Relaxed structures from a DFT study of Cd on Al's site at the coherent twin boundary on (111) in Al (Fm-3m)

They can include metastable forms, forms that only their symmetry keeps from distorting, and reference structures, such as a clean host or a free molecule. Many lattices were held, and may come from another functional. Learned potentials proposed many of the starting structures, and made any amorphous part.

A periodic cell with the fault and a point defect at one site (191 Al and 1 Cd atoms), relaxed in r2SCAN:
192
Lattice="8.4618 -4.8854 0 0 9.7708 0 0 0 36.9409" pbc="T T T"
Al 5.641 -3.257 2.245
Al 8.461 -3.257 2.242
Al 4.231 -0.815 2.242
Al 7.049 -0.813 2.243
Al 2.821 1.628 2.242
Al 5.642 1.629 2.242
Al 1.41 4.072 2.242
Al 4.232 4.072 2.242
Al 7.054 4.073 2.243
Al 0 6.514 2.245
Al 2.821 6.511 2.243
Al 1.41 8.955 2.242
Al 8.453 -1.624 4.541
Al 1.409 0.814 4.545
Al 4.232 0.814 4.545
Al 2.821 3.258 4.545
Al 5.65 3.262 4.541
Al 2.821 8.133 4.541
Al 7.055 -4.068 4.554
Al 5.637 -1.627 4.554
Al 7.048 0.817 4.554
Al 1.409 5.696 4.554
Al 4.232 5.696 4.554
Al 0.004 8.144 4.554
Al 2.821 -0.024 6.817
Al 1.389 2.455 6.817
Al 4.252 2.455 6.817
Al 7.046 -2.437 6.857
Al 0.006 0.004 6.863
Al 5.635 0.004 6.863
Al 8.454 0.002 6.857
Al 7.057 2.448 6.857
Al 2.821 4.878 6.863
Al 5.649 4.887 6.857
Al 1.412 7.321 6.857
Al 4.229 7.321 6.857
Al 5.641 -3.257 9.192
Al 8.415 -3.251 9.192
Al 4.249 -0.858 9.192
Al 7.048 -0.812 9.192
Cd 2.821 1.628 9.192
Al 5.688 1.634 9.192
Al 1.382 4.109 9.192
Al 4.259 4.109 9.192
Al 7.055 4.073 9.192
Al 0 6.514 9.192
Al 2.821 6.51 9.192
Al 1.392 8.913 9.192
Al 7.046 -2.437 11.526
Al 0.006 0.004 11.52
Al 5.635 0.004 11.52
Al 8.454 0.002 11.526
Al 7.057 2.448 11.526
Al 2.821 4.878 11.52
Al 5.649 4.887 11.526
Al 1.412 7.321 11.526
Al 4.229 7.321 11.526
Al 2.821 -0.024 11.566
Al 1.389 2.455 11.566
Al 4.252 2.455 11.566
Al 7.055 -4.068 13.83
Al 5.637 -1.627 13.83
Al 8.453 -1.624 13.843
Al 1.409 0.814 13.839
Al 4.232 0.814 13.839
Al 7.048 0.817 13.83
Al 2.821 3.258 13.839
Al 5.65 3.262 13.843
Al 1.409 5.696 13.83
Al 4.232 5.696 13.83
Al 0.004 8.144 13.83
Al 2.821 8.133 13.843
Al 5.641 -3.257 16.138
Al 8.461 -3.257 16.142
Al 4.231 -0.815 16.142
Al 7.049 -0.813 16.141
Al 2.821 1.628 16.142
Al 5.642 1.629 16.142
Al 1.41 4.072 16.142
Al 4.232 4.072 16.142
Al 7.054 4.073 16.141
Al 0 6.514 16.138
Al 2.821 6.511 16.141
Al 1.41 8.955 16.142
Al 4.231 -2.443 18.441
Al 7.051 -2.442 18.441
Al 0.001 0 18.441
Al 2.821 0 18.442
Al 5.641 0 18.441
Al 1.41 2.443 18.442
Al 4.231 2.443 18.442
Al 7.052 2.443 18.441
Al -0.001 4.885 18.441
Al 2.821 4.885 18.441
Al 5.642 4.885 18.441
Al 1.411 7.328 18.441
Al 7.052 -4.071 20.741
Al 2.821 -1.628 20.742
Al 5.641 -1.628 20.741
Al 1.411 0.814 20.742
Al 4.231 0.814 20.742
Al 7.051 0.814 20.741
Al 0 3.257 20.742
Al 2.821 3.257 20.742
Al 5.641 3.257 20.742
Al 1.41 5.699 20.741
Al 4.231 5.699 20.741
Al 0 8.143 20.741
Al 5.641 -3.257 23.045
Al 1.411 -0.813 23.045
Al 4.23 -0.813 23.045
Al 7.051 -0.814 23.045
Al 0.001 1.628 23.045
Al 2.821 1.628 23.045
Al 5.64 1.628 23.045
Al 1.411 4.07 23.045
Al 4.23 4.07 23.045
Al 7.052 4.071 23.045
Al 0 6.514 23.045
Al 2.821 6.514 23.045
Al 4.231 -2.442 25.343
Al 7.052 -2.443 25.343
Al 0.001 0.001 25.343
Al 2.821 0.001 25.344
Al 5.64 0.001 25.343
Al 1.411 2.442 25.344
Al 4.23 2.442 25.344
Al 7.051 2.443 25.343
Al 0 4.885 25.343
Al 2.821 4.884 25.343
Al 5.641 4.885 25.343
Al 1.411 7.328 25.343
Al 7.052 -4.071 27.662
Al 2.821 -1.628 27.662
Al 5.641 -1.628 27.662
Al 1.41 0.814 27.662
Al 4.231 0.814 27.662
Al 7.051 0.814 27.662
Al 0 3.257 27.662
Al 2.821 3.257 27.662
Al 5.641 3.257 27.662
Al 1.411 5.699 27.662
Al 4.231 5.699 27.662
Al 0 8.143 27.662
Al 4.231 -2.442 29.981
Al 7.052 -2.443 29.981
Al 0.001 0.001 29.981
Al 2.821 0.001 29.981
Al 5.64 0.001 29.981
Al 1.411 2.442 29.981
Al 4.23 2.442 29.981
Al 7.051 2.443 29.981
Al 0 4.885 29.981
Al 2.821 4.884 29.981
Al 5.641 4.885 29.981
Al 1.411 7.328 29.981
Al 5.641 -3.257 32.279
Al 1.411 -0.813 32.279
Al 4.23 -0.813 32.279
Al 7.051 -0.814 32.279
Al 0.001 1.628 32.279
Al 2.821 1.628 32.279
Al 5.64 1.628 32.279
Al 1.411 4.07 32.279
Al 4.23 4.07 32.279
Al 7.052 4.071 32.279
Al 0 6.514 32.279
Al 2.821 6.514 32.279
Al 7.052 -4.071 34.583
Al 2.821 -1.628 34.583
Al 5.641 -1.628 34.583
Al 1.411 0.814 34.582
Al 4.231 0.814 34.582
Al 7.051 0.814 34.583
Al 0 3.257 34.583
Al 2.821 3.257 34.582
Al 5.641 3.257 34.583
Al 1.41 5.699 34.583
Al 4.231 5.699 34.583
Al 0 8.143 34.583
Al 4.231 -2.443 36.884
Al 7.051 -2.442 36.884
Al 0.001 0 36.883
Al 2.821 0 36.882
Al 5.641 0 36.883
Al 1.41 2.443 36.882
Al 4.231 2.443 36.882
Al 7.052 2.443 36.884
Al -0.001 4.885 36.884
Al 2.821 4.885 36.883
Al 5.642 4.885 36.884
Al 1.411 7.328 36.884

A periodic cell with the fault and a point defect at one site (191 Al and 1 Cd atoms), relaxed in r2SCAN:
192
Lattice="8.4618 -4.8854 0 0 9.7708 0 0 0 36.9409" pbc="T T T"
Al 5.633 -3.252 2.233
Al 1.412 -0.815 2.235
Al 4.229 -0.812 2.244
Al 7.05 -0.817 2.244
Al 0 1.63 2.235
Al 2.828 1.633 2.233
Al 5.644 1.629 2.244
Al 1.411 4.068 2.244
Al 4.233 4.074 2.244
Al 7.05 4.07 2.235
Al 0 6.505 2.233
Al 2.817 6.515 2.244
Al 7.027 -4.057 4.512
Al 1.435 0.829 4.512
Al 0 8.114 4.512
Al 2.817 -1.626 4.559
Al 5.634 -1.626 4.555
Al 4.237 0.819 4.555
Al 7.053 0.806 4.555
Al 0 3.252 4.559
Al 2.828 3.26 4.555
Al 5.645 3.259 4.559
Al 1.409 5.692 4.555
Al 4.225 5.705 4.555
Al 4.231 -2.443 6.87
Al 7.03 -2.405 6.87
Cd 0 0 6.857
Al 2.864 0 6.87
Al 5.641 0 6.87
Al 4.231 2.443 6.87
Al 7.03 2.405 6.87
Al 1.432 2.48 6.87
Al 0 4.886 6.87
Al 2.821 4.885 6.87
Al 5.598 4.886 6.87
Al 1.432 7.29 6.87
Al 5.647 -3.26 9.204
Al 1.431 -0.826 9.244
Al 4.237 -0.818 9.206
Al 7.052 -0.807 9.206
Al 2.815 1.625 9.204
Al 5.635 1.625 9.206
Al 0 1.653 9.244
Al 1.41 4.078 9.206
Al 4.225 4.067 9.206
Al 7.031 4.059 9.244
Al 0 6.52 9.204
Al 2.827 6.511 9.206
Al 4.232 -2.443 11.53
Al 7.048 -2.439 11.541
Al 0 0 11.535
Al 2.826 0.001 11.541
Al 5.641 0 11.533
Al 1.414 2.446 11.541
Al 4.23 2.442 11.53
Al 7.05 2.438 11.541
Al 0 4.886 11.53
Al 2.821 4.885 11.533
Al 5.636 4.887 11.541
Al 1.412 7.323 11.541
Al 7.051 -4.071 13.838
Al 2.821 -1.629 13.836
Al 5.64 -1.628 13.835
Al 1.411 0.814 13.838
Al 4.231 0.815 13.835
Al 7.052 0.813 13.835
Al 0 3.257 13.836
Al 2.822 3.257 13.835
Al 5.641 3.257 13.836
Al 1.41 5.699 13.835
Al 4.23 5.7 13.835
Al 0 8.142 13.838
Al 5.642 -3.257 16.138
Al 1.41 -0.814 16.139
Al 4.23 -0.814 16.138
Al 7.052 -0.815 16.138
Al 0 1.628 16.139
Al 2.82 1.628 16.138
Al 5.642 1.629 16.138
Al 1.41 4.07 16.138
Al 4.232 4.072 16.138
Al 7.052 4.071 16.139
Al 0 6.514 16.138
Al 2.82 6.514 16.138
Al 4.23 -2.442 18.439
Al 7.052 -2.443 18.438
Al 0 0 18.439
Al 2.82 0 18.438
Al 5.641 0 18.439
Al 1.41 2.442 18.438
Al 4.231 2.443 18.439
Al 7.052 2.443 18.438
Al 0 4.885 18.439
Al 2.821 4.885 18.439
Al 5.642 4.885 18.438
Al 1.41 7.329 18.438
Al 7.052 -4.072 20.738
Al 2.819 -1.628 20.739
Al 5.642 -1.629 20.739
Al 1.41 0.814 20.738
Al 4.23 0.814 20.739
Al 7.052 0.815 20.739
Al 0 3.256 20.739
Al 2.82 3.256 20.739
Al 5.642 3.258 20.739
Al 1.41 5.7 20.739
Al 4.232 5.7 20.739
Al 0 8.143 20.738
Al 5.642 -3.257 23.042
Al 1.41 -0.814 23.042
Al 4.23 -0.814 23.041
Al 7.052 -0.815 23.041
Al 0 1.628 23.042
Al 2.82 1.628 23.042
Al 5.641 1.629 23.041
Al 1.41 4.071 23.041
Al 4.232 4.071 23.041
Al 7.052 4.072 23.042
Al 0 6.515 23.042
Al 2.82 6.514 23.041
Al 4.231 -2.442 25.34
Al 7.052 -2.444 25.34
Al 0 0 25.339
Al 2.82 0 25.34
Al 5.641 0 25.339
Al 1.41 2.442 25.34
Al 4.231 2.443 25.34
Al 7.052 2.444 25.34
Al 0 4.885 25.34
Al 2.821 4.885 25.339
Al 5.642 4.885 25.34
Al 1.41 7.329 25.34
Al 7.052 -4.071 27.658
Al 2.82 -1.628 27.658
Al 5.641 -1.629 27.658
Al 1.41 0.814 27.658
Al 4.231 0.814 27.658
Al 7.052 0.814 27.658
Al 0 3.256 27.658
Al 2.821 3.257 27.658
Al 5.642 3.257 27.658
Al 1.41 5.7 27.658
Al 4.231 5.7 27.658
Al 0 8.143 27.658
Al 4.231 -2.443 29.977
Al 7.052 -2.444 29.976
Al 0 0 29.976
Al 2.82 0 29.976
Al 5.641 0 29.977
Al 1.41 2.442 29.976
Al 4.231 2.443 29.977
Al 7.052 2.444 29.976
Al 0 4.885 29.977
Al 2.821 4.885 29.977
Al 5.642 4.885 29.976
Al 1.41 7.329 29.976
Al 5.641 -3.257 32.274
Al 1.41 -0.814 32.274
Al 4.23 -0.814 32.275
Al 7.051 -0.815 32.275
Al 0 1.628 32.274
Al 2.821 1.629 32.274
Al 5.642 1.629 32.275
Al 1.41 4.07 32.275
Al 4.232 4.072 32.275
Al 7.052 4.071 32.274
Al 0 6.514 32.274
Al 2.82 6.514 32.275
Al 7.051 -4.071 34.577
Al 2.82 -1.628 34.578
Al 5.641 -1.629 34.578
Al 1.411 0.815 34.577
Al 4.231 0.815 34.578
Al 7.052 0.814 34.578
Al 0 3.256 34.578
Al 2.821 3.257 34.578
Al 5.642 3.257 34.578
Al 1.41 5.699 34.578
Al 4.231 5.7 34.578
Al 0 8.142 34.577
Al 4.228 -2.441 36.877
Al 7.05 -2.441 36.877
Al 0 0 36.877
Al 2.822 0 36.877
Al 5.641 0 36.88
Al 1.412 2.444 36.877
Al 4.234 2.444 36.877
Al 7.051 2.441 36.877
Al 0 4.882 36.877
Al 2.821 4.885 36.88
Al 5.639 4.886 36.877
Al 1.411 7.326 36.877

A periodic cell with the fault and a point defect at one site (191 Al and 1 Cd atoms), relaxed in r2SCAN:
192
Lattice="8.4618 -4.8854 0 0 9.7708 0 0 0 36.9409" pbc="T T T"
Al 5.636 -3.253 2.247
Al 8.439 -3.244 2.209
Al 7.045 -0.812 2.247
Al 2.844 1.642 2.209
Al 5.646 1.633 2.247
Al 4.237 4.074 2.247
Al 0.001 6.507 2.247
Al 2.819 6.507 2.247
Al 1.41 8.93 2.209
Al 4.229 -0.813 2.251
Al 1.41 4.069 2.251
Al 7.054 4.072 2.251
Al 5.641 -1.628 4.567
Al 8.44 -1.591 4.568
Cd 1.41 0.814 4.566
Al 4.274 0.814 4.568
Al 7.051 0.814 4.567
Al 8.44 3.22 4.568
Al 2.842 3.294 4.568
Al 5.641 3.257 4.567
Al 1.41 5.7 4.567
Al 4.231 5.7 4.567
Al 7.009 5.7 4.568
Al 2.842 8.105 4.568
Al 4.237 -2.445 6.882
Al 7.055 -2.445 6.878
Al 2.844 -0.014 6.921
Al 5.646 -0.005 6.882
Al 4.227 2.44 6.878
Al 7.045 2.441 6.882
Al 1.41 2.47 6.921
Al 0.001 4.892 6.882
Al 2.819 4.892 6.882
Al 5.636 4.881 6.882
Al 8.438 4.872 6.921
Al 1.41 7.333 6.878
Al 1.41 -0.814 9.217
Al 4.238 -0.818 9.219
Al 7.056 -0.815 9.207
Al 0 1.628 9.217
Al 2.82 1.628 9.217
Al 5.638 1.625 9.207
Al 8.461 1.632 9.207
Al 1.41 4.08 9.219
Al 4.227 4.07 9.207
Al 7.044 4.067 9.219
Al 2.822 6.518 9.207
Al 5.644 6.511 9.207
Al 4.231 -2.444 11.532
Al 7.051 -2.442 11.533
Al 2.822 -0.001 11.536
Al 5.642 0 11.532
Al 1.41 2.444 11.536
Al 4.232 2.443 11.533
Al 7.051 2.442 11.532
Al -0.001 4.886 11.532
Al 2.821 4.886 11.532
Al 5.64 4.886 11.532
Al 8.461 4.885 11.536
Al 1.41 7.327 11.533
Al 7.052 -4.072 13.83
Al 2.821 -1.628 13.83
Al 5.641 -1.629 13.831
Al 1.41 0.814 13.832
Al 4.231 0.814 13.83
Al 7.051 0.814 13.831
Al 0 3.257 13.83
Al 2.82 3.257 13.83
Al 5.641 3.257 13.831
Al 1.41 5.7 13.831
Al 4.231 5.7 13.831
Al 0 8.143 13.83
Al 5.642 -3.257 16.134
Al 1.41 -0.813 16.134
Al 4.23 -0.814 16.134
Al 7.052 -0.815 16.134
Al 0.001 1.628 16.134
Al 2.82 1.628 16.134
Al 5.641 1.629 16.134
Al 1.41 4.07 16.134
Al 4.231 4.071 16.134
Al 7.053 4.072 16.134
Al 0 6.514 16.134
Al 2.82 6.514 16.134
Al 4.231 -2.442 18.434
Al 7.052 -2.443 18.435
Al 0.001 0 18.435
Al 2.82 0 18.435
Al 5.641 0 18.434
Al 1.41 2.442 18.435
Al 4.23 2.442 18.435
Al 7.052 2.443 18.434
Al 0 4.885 18.434
Al 2.82 4.885 18.434
Al 5.642 4.885 18.434
Al 1.41 7.329 18.435
Al 7.053 -4.071 20.735
Al 2.82 -1.627 20.735
Al 5.641 -1.628 20.734
Al 1.41 0.814 20.735
Al 4.23 0.814 20.735
Al 7.051 0.814 20.734
Al 0.001 3.256 20.735
Al 2.82 3.256 20.735
Al 5.641 3.257 20.734
Al 1.41 5.7 20.734
Al 4.231 5.7 20.734
Al 0.001 8.143 20.735
Al 5.641 -3.257 23.038
Al 1.41 -0.814 23.038
Al 4.23 -0.814 23.038
Al 7.051 -0.815 23.038
Al 0.001 1.628 23.038
Al 2.82 1.628 23.038
Al 5.641 1.629 23.038
Al 1.41 4.07 23.038
Al 4.231 4.071 23.038
Al 7.052 4.072 23.038
Al 0 6.514 23.038
Al 2.82 6.514 23.038
Al 4.231 -2.442 25.336
Al 7.052 -2.443 25.336
Al 0 0 25.335
Al 2.82 0 25.335
Al 5.641 0 25.336
Al 1.41 2.442 25.335
Al 4.23 2.442 25.336
Al 7.052 2.443 25.336
Al 0 4.885 25.336
Al 2.82 4.885 25.336
Al 5.642 4.885 25.336
Al 1.41 7.329 25.336
Al 7.053 -4.071 27.654
Al 2.82 -1.627 27.654
Al 5.641 -1.628 27.655
Al 1.41 0.814 27.654
Al 4.23 0.814 27.654
Al 7.051 0.814 27.655
Al 0.001 3.256 27.654
Al 2.82 3.256 27.654
Al 5.641 3.257 27.655
Al 1.41 5.7 27.655
Al 4.231 5.7 27.655
Al 0 8.143 27.654
Al 4.23 -2.442 29.974
Al 7.051 -2.443 29.973
Al 0.001 0 29.972
Al 2.82 0 29.972
Al 5.64 0 29.974
Al 1.41 2.442 29.972
Al 4.231 2.443 29.973
Al 7.052 2.443 29.974
Al 0 4.884 29.974
Al 2.821 4.884 29.974
Al 5.642 4.886 29.974
Al 1.41 7.328 29.973
Al 5.641 -3.256 32.272
Al 1.41 -0.815 32.272
Al 4.231 -0.814 32.272
Al 7.051 -0.814 32.272
Al -0.001 1.629 32.272
Al 2.821 1.629 32.272
Al 5.642 1.629 32.272
Al 1.41 4.071 32.272
Al 4.231 4.071 32.272
Al 7.052 4.071 32.272
Al 0 6.513 32.272
Al 2.82 6.513 32.272
Al 7.05 -4.071 34.574
Al 5.638 -1.627 34.575
Al 8.461 -1.627 34.574
Al 1.41 0.814 34.576
Al 4.233 0.815 34.574
Al 7.051 0.814 34.576
Al 2.822 3.258 34.574
Al 5.644 3.259 34.575
Al 1.41 5.696 34.575
Al 4.231 5.7 34.576
Al 0 8.141 34.574
Al 2.821 8.141 34.574
Al 7.044 -2.438 36.87
Al 2.822 -0.001 36.874
Al 5.639 0.002 36.882
Al 8.461 -0.003 36.882
Al 1.41 2.444 36.874
Al 4.239 2.447 36.87
Al 7.055 2.444 36.882
Al 2.821 4.882 36.882
Al 5.644 4.888 36.882
Al 8.461 4.885 36.874
Al 1.41 7.319 36.87
Al 4.228 7.329 36.882

A periodic cell with the fault and a point defect at one site (191 Al and 1 Cd atoms), relaxed in r2SCAN:
192
Lattice="8.4618 -4.8854 0 0 9.7708 0 0 0 36.9409" pbc="T T T"
Al 5.641 -3.257 2.26
Al 8.418 -3.257 2.26
Al 4.253 -0.853 2.26
Al 7.052 -0.814 2.26
Cd 2.821 1.628 2.261
Al 5.685 1.628 2.26
Al 1.388 4.11 2.26
Al 4.253 4.11 2.26
Al 7.051 4.071 2.26
Al 0 6.514 2.26
Al 2.821 6.514 2.26
Al 1.388 8.918 2.26
Al 2.821 -1.625 4.576
Al 5.648 -1.631 4.58
Al 1.386 0.8 4.618
Al 4.255 0.8 4.618
Al 7.057 0.81 4.58
Al 0.003 3.255 4.576
Al 2.821 3.285 4.618
Al 5.639 3.255 4.576
Al 8.455 3.254 4.58
Al 1.411 5.707 4.58
Al 4.23 5.707 4.58
Al 7.046 5.695 4.58
Al 4.232 -2.439 6.884
Al 7.054 -2.445 6.884
Al 2.821 -0.001 6.892
Al 5.649 -0.004 6.896
Al 1.409 2.443 6.892
Al 4.232 2.443 6.892
Al 7.049 2.44 6.884
Al 0.003 4.884 6.884
Al 2.821 4.894 6.896
Al 5.638 4.884 6.884
Al 8.454 4.881 6.896
Al 1.409 7.332 6.884
Al 5.641 -3.257 9.208
Al 8.461 -3.258 9.211
Al 4.232 -0.815 9.211
Al 7.055 -0.816 9.211
Al 2.821 1.628 9.212
Al 5.642 1.628 9.211
Al 1.41 4.073 9.211
Al 4.231 4.073 9.211
Al 7.048 4.069 9.211
Al 0 6.514 9.208
Al 2.821 6.518 9.211
Al 1.409 8.956 9.211
Al 4.231 -2.443 11.528
Al 7.052 -2.443 11.528
Al 0 0 11.529
Al 2.821 0 11.53
Al 5.641 0 11.529
Al 1.41 2.443 11.53
Al 4.231 2.443 11.53
Al 7.051 2.443 11.528
Al 0 4.885 11.528
Al 2.821 4.886 11.529
Al 5.641 4.885 11.528
Al 1.41 7.328 11.528
Al 7.052 -4.071 13.827
Al 2.821 -1.628 13.827
Al 5.641 -1.628 13.827
Al 1.411 0.814 13.827
Al 4.231 0.814 13.827
Al 7.051 0.814 13.827
Al 0 3.257 13.827
Al 2.821 3.257 13.827
Al 5.641 3.257 13.827
Al 1.411 5.699 13.827
Al 4.231 5.699 13.827
Al 0 8.143 13.827
Al 5.641 -3.257 16.13
Al 1.411 -0.813 16.13
Al 4.23 -0.813 16.13
Al 7.052 -0.814 16.131
Al 0.001 1.629 16.13
Al 2.821 1.628 16.13
Al 5.64 1.629 16.13
Al 1.411 4.07 16.13
Al 4.23 4.07 16.13
Al 7.051 4.071 16.131
Al 0 6.514 16.13
Al 2.821 6.514 16.131
Al 4.231 -2.442 18.431
Al 7.052 -2.443 18.431
Al 0.001 0.001 18.43
Al 2.821 0.001 18.431
Al 5.64 0.001 18.43
Al 1.411 2.442 18.431
Al 4.23 2.442 18.431
Al 7.051 2.443 18.431
Al 0 4.885 18.431
Al 2.821 4.884 18.43
Al 5.641 4.885 18.431
Al 1.411 7.329 18.431
Al 7.052 -4.071 20.731
Al 2.821 -1.628 20.731
Al 5.641 -1.628 20.731
Al 1.411 0.815 20.731
Al 4.23 0.815 20.731
Al 7.051 0.814 20.731
Al 0.001 3.257 20.731
Al 2.821 3.256 20.731
Al 5.641 3.257 20.731
Al 1.411 5.699 20.731
Al 4.231 5.699 20.731
Al 0 8.143 20.731
Al 5.641 -3.257 23.035
Al 1.411 -0.813 23.034
Al 4.23 -0.813 23.034
Al 7.051 -0.814 23.035
Al 0.001 1.629 23.034
Al 2.821 1.628 23.034
Al 5.64 1.629 23.034
Al 1.411 4.07 23.034
Al 4.23 4.07 23.034
Al 7.052 4.071 23.035
Al 0 6.514 23.035
Al 2.821 6.514 23.035
Al 4.231 -2.442 25.333
Al 7.052 -2.443 25.333
Al 0.001 0.001 25.333
Al 2.821 0.001 25.333
Al 5.64 0.001 25.333
Al 1.411 2.442 25.333
Al 4.23 2.442 25.333
Al 7.051 2.443 25.333
Al 0 4.885 25.333
Al 2.821 4.884 25.333
Al 5.641 4.885 25.333
Al 1.411 7.329 25.333
Al 7.052 -4.071 27.652
Al 2.821 -1.628 27.651
Al 5.641 -1.628 27.652
Al 1.411 0.815 27.65
Al 4.23 0.815 27.65
Al 7.051 0.814 27.652
Al 0.001 3.257 27.651
Al 2.821 3.256 27.65
Al 5.641 3.257 27.651
Al 1.411 5.699 27.652
Al 4.231 5.699 27.652
Al 0 8.143 27.652
Al 4.231 -2.443 29.97
Al 7.052 -2.443 29.97
Al 0 0 29.971
Al 2.821 0 29.969
Al 5.641 0 29.971
Al 1.41 2.443 29.969
Al 4.231 2.443 29.969
Al 7.051 2.443 29.97
Al 0 4.885 29.97
Al 2.821 4.885 29.971
Al 5.641 4.885 29.97
Al 1.41 7.328 29.97
Al 5.641 -3.257 32.269
Al 8.46 -3.257 32.267
Al 4.231 -0.816 32.267
Al 7.049 -0.813 32.268
Al 2.821 1.628 32.267
Al 5.643 1.629 32.267
Al 1.409 4.072 32.267
Al 4.232 4.072 32.267
Al 7.054 4.073 32.268
Al 0 6.514 32.269
Al 2.821 6.511 32.268
Al 1.41 8.955 32.267
Al 7.054 -4.069 34.577
Al 5.638 -1.628 34.577
Al 8.454 -1.624 34.566
Al 1.409 0.814 34.571
Al 4.232 0.814 34.571
Al 7.049 0.817 34.577
Al 2.821 3.258 34.571
Al 5.649 3.261 34.566
Al 1.409 5.696 34.577
Al 4.232 5.696 34.577
Al 0.003 8.143 34.577
Al 2.821 8.134 34.566
Al 2.821 -0.027 36.846
Al 1.387 2.456 36.846
Al 4.254 2.456 36.846
Al 7.046 -2.438 36.884
Al 0.002 0.001 36.887
Al 5.639 0.001 36.887
Al 8.455 0.003 36.884
Al 7.057 2.447 36.884
Al 2.821 4.883 36.887
Al 5.648 4.888 36.884
Al 1.411 7.321 36.884
Al 4.23 7.321 36.884

A periodic cell with the fault and a point defect at one site (191 Al and 1 Cd atoms), relaxed in r2SCAN:
192
Lattice="8.4618 -4.8854 0 0 9.7708 0 0 0 36.9409" pbc="T T T"
Al 5.644 -3.258 2.27
Al 1.434 -0.828 2.311
Al 4.237 -0.819 2.273
Al 7.053 -0.807 2.273
Al 2.818 1.627 2.27
Al 5.634 1.626 2.273
Al 0 1.655 2.311
Al 1.409 4.078 2.273
Al 4.225 4.066 2.273
Al 7.028 4.058 2.311
Al 0 6.517 2.27
Al 2.828 6.511 2.273
Al 7.05 -4.071 4.59
Al 2.828 -1.633 4.595
Al 5.644 -1.629 4.583
Al 1.411 0.815 4.59
Al 4.228 0.812 4.583
Al 7.051 0.818 4.583
Al 0 3.266 4.595
Al 2.817 3.256 4.583
Al 5.634 3.253 4.595
Al 1.411 5.703 4.583
Al 4.233 5.697 4.583
Al 0 8.141 4.59
Al 4.234 -2.444 6.888
Al 7.051 -2.441 6.888
Al 0 0 6.887
Al 2.822 0 6.888
Al 5.641 0 6.886
Al 1.411 2.444 6.888
Al 4.228 2.441 6.888
Al 7.051 2.442 6.888
Al 0 4.888 6.888
Al 2.821 4.885 6.886
Al 5.64 4.885 6.888
Al 1.411 7.327 6.888
Al 5.642 -3.257 9.206
Al 1.411 -0.814 9.206
Al 4.231 -0.814 9.206
Al 7.052 -0.814 9.206
Al 0 1.629 9.206
Al 2.82 1.628 9.206
Al 5.641 1.629 9.206
Al 1.41 4.071 9.206
Al 4.231 4.071 9.206
Al 7.051 4.071 9.206
Al 0 6.514 9.206
Al 2.821 6.514 9.206
Al 4.231 -2.443 11.525
Al 7.052 -2.443 11.524
Al 0 0 11.524
Al 2.82 0 11.524
Al 5.641 0 11.525
Al 1.41 2.442 11.524
Al 4.231 2.443 11.525
Al 7.052 2.443 11.524
Al 0 4.885 11.525
Al 2.821 4.885 11.525
Al 5.642 4.885 11.524
Al 1.41 7.329 11.524
Al 7.052 -4.071 13.823
Al 2.819 -1.628 13.823
Al 5.641 -1.629 13.823
Al 1.41 0.814 13.823
Al 4.23 0.814 13.823
Al 7.052 0.815 13.823
Al 0 3.255 13.823
Al 2.82 3.256 13.823
Al 5.643 3.258 13.823
Al 1.41 5.7 13.823
Al 4.231 5.7 13.823
Al 0 8.143 13.823
Al 5.642 -3.257 16.126
Al 1.41 -0.814 16.127
Al 4.231 -0.815 16.126
Al 7.052 -0.814 16.126
Al 0 1.628 16.127
Al 2.82 1.628 16.126
Al 5.641 1.629 16.126
Al 1.41 4.071 16.126
Al 4.231 4.071 16.126
Al 7.052 4.072 16.127
Al 0 6.515 16.126
Al 2.821 6.514 16.126
Al 4.231 -2.443 18.427
Al 7.052 -2.444 18.427
Al 0 0 18.427
Al 2.819 0 18.427
Al 5.641 0 18.427
Al 1.41 2.442 18.427
Al 4.231 2.443 18.427
Al 7.052 2.444 18.427
Al 0 4.885 18.427
Al 2.821 4.885 18.427
Al 5.642 4.885 18.427
Al 1.41 7.329 18.427
Al 7.052 -4.072 20.727
Al 2.82 -1.628 20.727
Al 5.641 -1.629 20.728
Al 1.41 0.814 20.727
Al 4.231 0.815 20.728
Al 7.052 0.814 20.728
Al 0 3.256 20.727
Al 2.821 3.256 20.728
Al 5.642 3.257 20.727
Al 1.41 5.7 20.728
Al 4.231 5.7 20.728
Al 0 8.143 20.727
Al 5.643 -3.258 23.031
Al 1.41 -0.814 23.031
Al 4.23 -0.814 23.031
Al 7.052 -0.815 23.031
Al 0 1.628 23.031
Al 2.819 1.628 23.031
Al 5.641 1.629 23.031
Al 1.41 4.071 23.031
Al 4.231 4.071 23.031
Al 7.052 4.071 23.031
Al 0 6.515 23.031
Al 2.82 6.514 23.031
Al 4.231 -2.443 25.329
Al 7.052 -2.443 25.33
Al 0 0 25.33
Al 2.82 0 25.33
Al 5.641 0 25.329
Al 1.41 2.442 25.33
Al 4.231 2.443 25.329
Al 7.052 2.443 25.33
Al 0 4.886 25.329
Al 2.821 4.885 25.329
Al 5.642 4.885 25.33
Al 1.41 7.329 25.33
Al 7.051 -4.071 27.648
Al 2.82 -1.628 27.648
Al 5.641 -1.629 27.648
Al 1.411 0.814 27.648
Al 4.231 0.814 27.648
Al 7.052 0.814 27.648
Al 0 3.256 27.648
Al 2.821 3.257 27.648
Al 5.642 3.257 27.648
Al 1.41 5.7 27.648
Al 4.231 5.7 27.648
Al 0 8.142 27.648
Al 4.228 -2.441 29.966
Al 7.051 -2.442 29.966
Al 0 0 29.966
Al 2.822 0 29.966
Al 5.641 0 29.968
Al 1.411 2.444 29.966
Al 4.234 2.444 29.966
Al 7.051 2.441 29.966
Al 0 4.882 29.966
Al 2.821 4.885 29.968
Al 5.64 4.886 29.966
Al 1.411 7.327 29.966
Al 5.634 -3.253 32.259
Al 1.411 -0.815 32.264
Al 4.228 -0.812 32.271
Al 7.051 -0.818 32.271
Al 0 1.63 32.264
Al 2.828 1.633 32.259
Al 5.644 1.629 32.271
Al 1.411 4.068 32.271
Al 4.233 4.073 32.271
Al 7.05 4.071 32.264
Al 0 6.505 32.259
Al 2.817 6.515 32.271
Al 7.028 -4.058 34.543
Al 1.434 0.828 34.543
Al 0 8.115 34.543
Al 2.818 -1.627 34.584
Al 5.634 -1.626 34.58
Al 4.237 0.819 34.58
Al 7.053 0.807 34.58
Al 0 3.254 34.584
Al 2.828 3.259 34.58
Al 5.644 3.258 34.584
Al 1.409 5.692 34.58
Al 4.225 5.704 34.58
Al 4.231 -2.443 36.897
Al 7.03 -2.405 36.897
Cd 0 0 36.897
Al 2.864 0 36.897
Al 5.641 0 36.897
Al 4.231 2.443 36.897
Al 7.03 2.405 36.897
Al 1.432 2.48 36.897
Al 0 4.885 36.897
Al 2.821 4.885 36.897
Al 5.598 4.885 36.897
Al 1.432 7.29 36.897
